Relaxed structures: amorphous Ti56Nb30Bi14 oxide

A learned potential made each cell by melting and quenching, and DFT then relaxed it at 0 K.

A cell of the glass, with its volume free (Bi4Nb10O67Ti18), relaxed in r2SCAN+rVV10:
99
Lattice="10.7052 0 0 0 10.7052 0 0 0 10.7052" pbc="T T T"
Ti 9.122 10.355 0.148
O 5.603 2.837 0.16
O 3.003 4.048 0.233
O 7.194 0.149 0.288
O 0.269 7.355 0.404
Ti 1.868 0.398 0.481
O 8.031 3.022 0.548
Ti 9.992 2.77 0.554
O 3.588 10.149 0.637
O 10.605 4.73 0.892
O 6.407 7.726 1.015
O 7.909 5.398 1.118
O 0.4 10.147 1.086
O 4.638 5.479 1.183
O 8.878 8.913 1.274
Ti 5.434 9.273 1.259
O 9.372 1.073 1.494
Nb 4.449 3.417 1.545
Nb 6.413 5.985 1.962
Nb 10.505 8.272 2.008
O 4.642 1.523 2.177
O 4.312 8.231 2.259
O 10.572 2.906 2.463
O 1.865 0.909 2.596
O 5.921 3.982 2.589
Bi 7.076 1.656 2.668
O 6.268 10.172 2.722
Nb 10.532 4.836 2.848
O 9.903 6.718 2.828
O 1.647 8.154 2.993
Nb 10.583 0.793 3.061
O 3.219 3.255 3.197
Ti 3.417 1.249 3.503
O 10.276 9.741 3.493
O 1.388 5.174 3.597
O 6.869 6.303 3.672
Nb 3.281 8.068 3.795
O 8.843 1.274 4.013
O 9.151 4.433 4.124
O 3.734 6.207 4.149
O 3.776 10.13 4.085
O 5.93 1.466 4.503
Ti 3.024 4.462 4.608
Ti 5.975 10.029 4.641
O 5.503 8.327 4.768
O 0.32 1.296 4.969
O 7.79 9.972 5.226
O 3.055 1.431 5.366
O 4.449 3.996 5.526
Bi 5.631 6.208 5.585
O 1.641 3.664 5.731
O 3.012 8.401 5.75
Ti 9.308 0.649 5.77
Nb 8.744 5.086 5.812
O 7.122 4.241 6.068
O 10.524 6.134 6.08
Ti 3.408 10.221 6.107
O 7.926 6.827 6.213
O 5.183 10.637 6.281
Ti 8.36 8.671 6.393
Bi 5.813 2.349 6.489
O 9.914 9.619 6.593
O 8.116 1.654 6.719
Nb 1.549 1.835 6.678
O 2.618 5.957 6.723
O 1.647 10.549 6.737
O 9.723 3.979 6.998
Nb 0.99 5.088 7.055
O 10.452 1.292 7.387
O 5.066 7.277 7.524
Ti 3.171 7.549 7.722
O 7.493 9.135 7.796
O 3.035 1.554 7.954
O 1.337 8.132 8.004
O 3.665 9.458 7.953
O 1.212 3.224 8.099
Ti 9.172 2.507 8.223
Ti 0.553 9.679 8.151
O 3.811 4.075 8.62
O 7.366 3.121 8.71
O 0.871 5.64 8.858
O 5.56 0.978 8.953
Bi 6.557 7.695 9.117
Ti 2.606 2.932 9.376
O 8.682 6.122 9.438
O 3.411 6.816 9.433
O 9.874 9.567 9.401
Nb 4.029 10.641 9.415
O 1.801 10.42 9.479
O 8.969 1.333 9.645
O 9.658 3.826 9.592
O 6.087 5.375 9.671
Ti 4.199 5.299 9.945
Ti 6.903 1.719 10.037
O 5.307 9.259 9.999
Ti 7.745 4.547 10.051
Ti 10.369 5.912 10.14
O 3.342 1.58 10.431
O 0.885 2.015 10.69

A cell of the glass, with its volume free (Bi5Nb9O66Ti18), relaxed in r2SCAN+rVV10:
98
Lattice="10.7137 0 0 0 10.7137 0 0 0 10.7137" pbc="T T T"
O 9.398 3.523 0.208
O 7.34 5.741 0.546
O 6.031 9.477 0.469
Ti 3.072 1.308 0.551
Bi 1.148 6.659 0.719
O 3.403 7.721 0.724
O 1.515 1.964 1.021
O 10.344 8.487 0.954
Bi 10.147 1.439 1.197
O 3.099 10.332 1.18
O 4.291 2.344 1.34
Ti 5.453 5.395 1.396
Ti 8.432 4.528 1.49
O 8.533 10.442 1.592
O 9.947 5.648 1.718
O 6.408 3.908 1.909
Ti 6.757 9.936 1.99
Ti 3.594 8.952 2.244
O 6.434 1.033 2.336
O 3.842 4.95 2.278
Nb 9.665 9.129 2.54
O 8.82 3.058 2.649
O 5.698 6.813 2.551
Ti 5.489 2.412 2.783
O 7.822 8.436 2.814
O 5.139 9.488 3.045
O 0.065 10.613 2.969
O 1.255 5.456 3.117
O 8.198 5.571 3.305
O 2.835 7.443 3.33
O 10.581 7.747 3.571
Nb 10.151 5.862 3.705
Ti 6.979 6.948 3.82
O 2.815 9.802 3.808
Nb 3.012 5.472 3.869
O 4.218 1.541 4.009
O 1.627 1.775 4.361
O 6.68 2.935 4.383
O 9.407 1.386 4.649
Nb 8.636 3.015 4.563
O 4.32 3.919 4.68
O 10.09 4.253 4.731
Ti 4.386 10.539 4.723
Ti 0.404 0.553 4.852
O 6.149 0.022 5.031
Ti 2.449 8.323 5.05
O 1.988 4.327 5.139
O 6.181 5.747 5.088
O 9.113 9.45 5.108
O 6.69 8.198 5.154
Nb 3.015 2.62 5.386
O 9.24 6.667 5.425
O 3.459 6.549 5.489
O 0.977 9.562 5.507
Ti 6.047 4.086 5.865
O 1.092 7.18 5.907
Ti 7.452 9.876 5.905
Ti 10.256 8.359 6.123
O 3.8 9.109 6.066
O 3.587 0.829 6.306
O 7.935 3.9 6.311
O 0.411 1.292 6.567
O 7.874 0.874 6.714
Bi 5.415 7.211 6.742
Bi 2.014 5.514 7.107
Ti 9.021 5.805 7.136
O 5.677 2.523 7.179
O 2.888 3.157 7.185
O 4.965 4.965 7.223
O 10.577 4.656 7.462
O 7.288 6.185 7.545
O 6.85 9.238 7.502
O 9.745 7.441 7.706
O 10.049 9.819 7.661
Nb 7.34 1.942 8.092
Nb 3.466 10.622 8.056
Ti 10.705 0.994 8.252
O 1.755 10.359 8.36
O 9.218 2.262 8.535
O 3.298 6.871 8.512
Bi 4.451 3.564 8.784
O 4.495 9.28 8.944
O 0.891 2.388 9.099
O 8.893 5.293 9.123
O 6.801 0.589 9.201
O 6.719 3.755 9.199
Nb 10.461 3.905 9.279
O 6.111 7.41 9.347
O 3.697 1.246 9.376
Ti 7.081 5.575 9.383
Nb 10.133 8.929 9.374
Ti 6.663 9.29 9.365
O 0.811 7.726 9.573
Ti 4.263 7.438 9.82
O 8.328 8.684 9.806
O 10.385 0.036 10.031
O 1.065 4.964 10.016
O 4.881 5.559 10.363

A cell of the glass, with its volume free (Bi4Nb10O67Ti18), relaxed in r2SCAN+rVV10:
99
Lattice="10.9044 0 0 0 10.9044 0 0 0 10.9044" pbc="T T T"
O 4.937 4.796 0.013
O 9.905 7.51 0.138
O 10.135 3.066 0.207
O 8.103 5.54 0.189
Ti 3.402 0.724 0.257
O 1.597 7.436 0.275
O 6.763 3.22 0.428
O 6.947 10.582 0.699
Nb 5.806 8.817 0.802
O 0.485 9.711 0.778
Nb 4.862 3.266 1.047
O 4.354 10.147 1.009
O 7.462 7.999 1.13
O 3.027 2.566 1.162
O 8.323 1.721 1.732
Nb 8.873 6.265 1.674
Ti 0.355 8.173 1.699
O 4.64 7.565 1.759
O 10.85 6.071 1.88
O 0.098 1.197 2.044
Ti 9.757 2.923 2.002
O 2.715 0.359 2.107
O 5.507 1.382 2.38
O 8.979 4.487 2.436
Ti 7.196 0.558 2.475
Ti 1.673 1.889 2.51
O 9.57 8.04 2.628
O 0.808 3.606 2.71
O 4.969 3.731 2.879
O 6.153 9.663 2.9
Ti 4.262 10.554 2.918
O 2.943 5.418 3.032
O 7.546 6.624 3.122
O 1.583 7.468 3.08
Ti 1.086 5.399 3.159
Ti 7.867 8.599 3.229
O 8.707 10.428 3.278
Nb 3.784 7.077 3.363
O 0.497 9.657 3.46
O 3.437 9.149 3.795
Nb 10.311 0.496 3.914
O 9.716 2.211 3.988
O 4.101 0.959 4.305
O 1.451 1.261 4.265
Nb 5.618 2.546 4.295
O 5.226 6.533 4.292
O 6.956 1.249 4.371
O 6.856 4 4.599
Ti 1.383 8.628 4.624
Ti 6.987 5.762 4.771
O 0.527 5.434 4.906
O 7.715 8.532 4.983
O 8.781 5.984 5.341
O 2.724 7.188 5.334
Ti 2.882 0.446 5.642
O 10.214 0.072 5.747
O 0.022 8.121 5.891
O 4.794 2.89 5.986
O 1.738 9.911 5.966
Bi 0.772 3.457 6.059
Bi 7.381 10.217 6.27
O 6.467 6.063 6.5
Nb 10.08 6.365 6.522
O 4.301 10.559 6.618
O 2.538 4.565 6.7
O 2.335 1.668 6.775
Nb 2.809 6.506 7.073
Ti 10.859 9.795 7.085
O 10.415 4.676 7.297
O 6.403 8.701 7.462
O 9.037 9.708 7.512
Ti 4.291 3.677 7.61
Ti 5.75 6.978 7.814
O 3.968 7.996 7.752
O 4.319 5.591 7.935
O 1.265 6.855 7.982
O 9.254 6.996 8.021
O 0.761 0.068 8.229
Nb 4.752 9.886 8.309
O 6.267 0.087 8.538
O 0.454 2.701 8.463
O 5.866 3.616 8.538
Ti 1.883 1.639 8.683
O 3.282 2.811 8.846
O 8.384 3.8 9.123
O 10.836 8.87 9.085
O 6.663 6.421 9.252
Bi 8.581 8.554 9.439
O 3.476 10.77 9.357
Ti 10.197 3.836 9.456
Nb 6.794 4.601 9.927
O 0.169 5.304 9.913
Ti 0.51 7.083 9.883
O 5.427 8.714 9.927
Ti 0.162 10.56 10.123
O 9.334 10.888 10.096
Bi 7.337 1.231 10.166
O 1.553 1.029 10.453
O 4.926 1.619 10.744

A cell of the glass, with its volume free (Bi5Nb9O66Ti18), relaxed in r2SCAN+rVV10:
98
Lattice="10.6931 0 0 0 10.6931 0 0 0 10.6931" pbc="T T T"
O 8.841 6.153 0.167
O 4.496 2.677 0.541
Ti 9.684 4.509 0.506
O 6.144 4.986 0.455
O 7.999 8.335 0.529
Ti 6.185 3.07 0.847
O 0.702 3.902 0.81
Ti 7.111 6.625 0.927
O 2.519 1.382 0.967
O 0.052 8.95 1.073
O 5.555 9.586 1.076
Ti 4.288 0.691 1.169
O 10.615 1.264 1.262
O 8.445 3.291 1.254
Nb 1.191 10.689 1.286
O 8.335 0.097 1.371
Bi 3.96 7.91 1.501
O 6.119 1.253 1.596
Ti 7.385 9.517 2.059
O 3.053 9.836 2.099
O 2.252 5.36 2.383
O 6.343 7.663 2.36
O 9.85 5.03 2.469
O 7.575 5.662 2.485
O 6.403 3.337 2.766
Nb 0.872 4.204 2.861
O 4.192 1.236 3.185
Nb 8.264 3.888 3.252
O 8.636 8.801 3.278
O 0.888 10.509 3.308
O 1.652 2.518 3.416
Ti 6.066 1.477 3.521
O 2.567 7.665 3.536
O 9.924 2.908 3.639
O 6.763 10.455 3.701
Ti 6.667 6.611 3.941
O 3.63 4.031 4.064
O 4.894 6.376 4.12
Nb 3.01 5.839 4.206
Ti 0.242 1.345 4.28
Nb 2.352 9.429 4.307
Ti 3.318 2.306 4.529
O 7.626 2.37 4.586
O 1.014 5.071 4.568
O 9.351 0.434 4.787
O 7.449 4.925 4.756
Ti 8.197 9.535 4.848
O 5.166 2.202 5.129
O 6.996 7.929 5.148
O 2.121 0.836 5.199
O 3.88 9.403 5.289
O 1.084 8.733 5.452
Ti 6.365 3.496 5.717
O 0.009 2.019 6.021
O 2.85 5.991 6.048
Ti 8.723 1.634 6.301
O 5.227 4.723 6.337
O 7.352 10.673 6.325
O 2.754 3.093 6.416
O 9.196 9.005 6.42
Bi 5.062 7.903 6.642
Bi 0.376 4.636 6.793
O 8.906 3.64 6.854
O 10.513 6.691 7.06
Ti 0.234 8.407 7.081
Nb 1.674 1.372 7.237
O 6.848 2.525 7.179
Ti 3.615 4.614 7.244
O 1.023 10.326 7.556
Ti 8.079 9.812 7.769
O 9.037 0.889 7.906
O 3.194 0.82 8.091
O 1.889 8.102 8.11
O 6.77 8.502 8.068
O 4.187 6.444 8.225
O 4.44 9.228 8.243
O 1.991 5.041 8.393
Nb 7.765 3.742 8.476
O 1.003 2.47 8.586
O 6.871 5.283 8.572
O 4.421 3.942 8.793
O 9.689 8.858 8.928
Ti 2.612 9.807 8.866
Ti 2.26 6.728 9.381
O 9.41 3.883 9.49
O 7.179 10.477 9.483
Ti 5.005 5.535 9.625
Nb 5.714 9.323 9.715
O 7.071 2.59 9.895
O 1.416 10.331 10.109
Bi 2.463 3.272 10.168
O 0.579 6.668 10.189
O 4.205 10.626 10.156
O 3.021 8.246 10.275
Bi 8.929 1.244 10.418
O 5.715 7.368 10.356
Nb 9.86 7.942 10.536
O 3.415 5.649 10.571

A cell of the glass, with its volume free (Bi5Nb9O66Ti18), relaxed in r2SCAN+rVV10:
98
Lattice="10.8811 0 0 0 10.8811 0 0 0 10.8811" pbc="T T T"
O 5.728 4.216 0.049
O 6.171 0.734 0.183
O 10.104 1.866 0.171
Ti 7.536 4.548 0.171
O 0.053 4.966 0.363
O 3.851 10.056 0.512
O 0.148 9.754 0.588
Ti 8.192 1.555 0.652
O 3.268 4.983 0.907
O 7.498 6.131 1.147
Nb 9.358 8.744 1.096
Nb 5.603 9.885 1.051
Ti 1.979 9.997 1.065
O 1.52 2.694 1.202
O 8.688 3.582 1.296
Nb 10.672 3.438 1.443
Ti 3.169 3.272 1.601
O 2.287 8.223 1.639
Nb 3.821 6.713 1.742
O 4.652 2.208 1.967
O 5.102 8.158 2.011
O 7.577 8.697 2.025
O 10.464 7.692 2.103
O 7.435 1.573 2.333
O 9.257 10.383 2.413
Ti 6.74 6.933 2.515
O 5.214 5.83 2.62
O 1.658 10.762 2.656
O 10.343 1.908 2.839
O 5.952 10.545 2.857
O 0.161 4.251 3.166
O 2.656 6.467 3.247
O 2.791 3.826 3.325
Ti 1.23 7.925 3.32
Nb 5.764 1.76 3.382
Ti 10.604 0.097 3.587
Ti 7.728 10.315 3.662
O 7.568 6.104 3.965
O 6.119 3.412 4.125
O 10.842 9.195 4.186
O 4.062 1.124 4.286
Ti 1.8 5.01 4.306
Ti 10.479 2.883 4.446
O 0.589 6.574 4.357
Ti 2.544 0.208 4.497
O 2.439 9.085 4.468
O 8.749 3.443 4.609
O 9.21 0.426 4.735
O 0.975 1.17 4.733
O 7.806 8.952 4.713
O 6.816 0.831 4.935
Ti 7.322 4.637 5.071
Bi 9.579 7.669 5.279
O 0.864 3.845 5.558
O 2.89 5.401 5.782
O 5.698 5.213 5.962
Nb 8.194 1.607 6.141
O 2.739 10.745 6.34
O 10.053 2.22 6.361
Ti 4.298 6.234 6.447
O 4.104 8.062 6.432
Ti 2.444 8.895 6.413
O 8.343 5.602 6.497
O 7.12 3.086 6.597
O 0.775 8.061 6.595
Bi 4.861 2.951 6.72
O 2.615 2.578 7.396
Nb 0.729 2.854 7.354
O 9.119 8.216 7.424
O 8.164 0.642 7.628
Nb 8.384 6.432 8.139
O 4.184 6.167 8.261
O 6.735 7.344 8.316
O 2.159 9.209 8.289
O 5.229 1.367 8.354
O 10.385 6.427 8.387
Ti 0.319 8.239 8.418
O 0.634 1.258 8.502
O 0.066 4.027 8.509
Bi 2.758 0.583 8.563
O 5.131 3.884 8.62
Bi 8.072 9.637 8.893
O 10.351 9.874 8.877
Bi 4.786 8.133 9.029
O 2.348 4.793 9.377
O 8.225 5.149 9.498
Ti 0.703 5.571 9.637
Ti 4.053 4.963 9.838
O 1.219 7.324 9.785
Nb 5.513 2.305 9.978
Ti 10.77 0.339 10.153
O 7.505 2.632 10.204
O 9.005 8.016 10.299
O 3.76 2.609 10.512
O 6.298 8.952 10.495
O 1.714 0.379 10.567
O 4.362 6.772 10.645
O 8.758 10.729 10.756
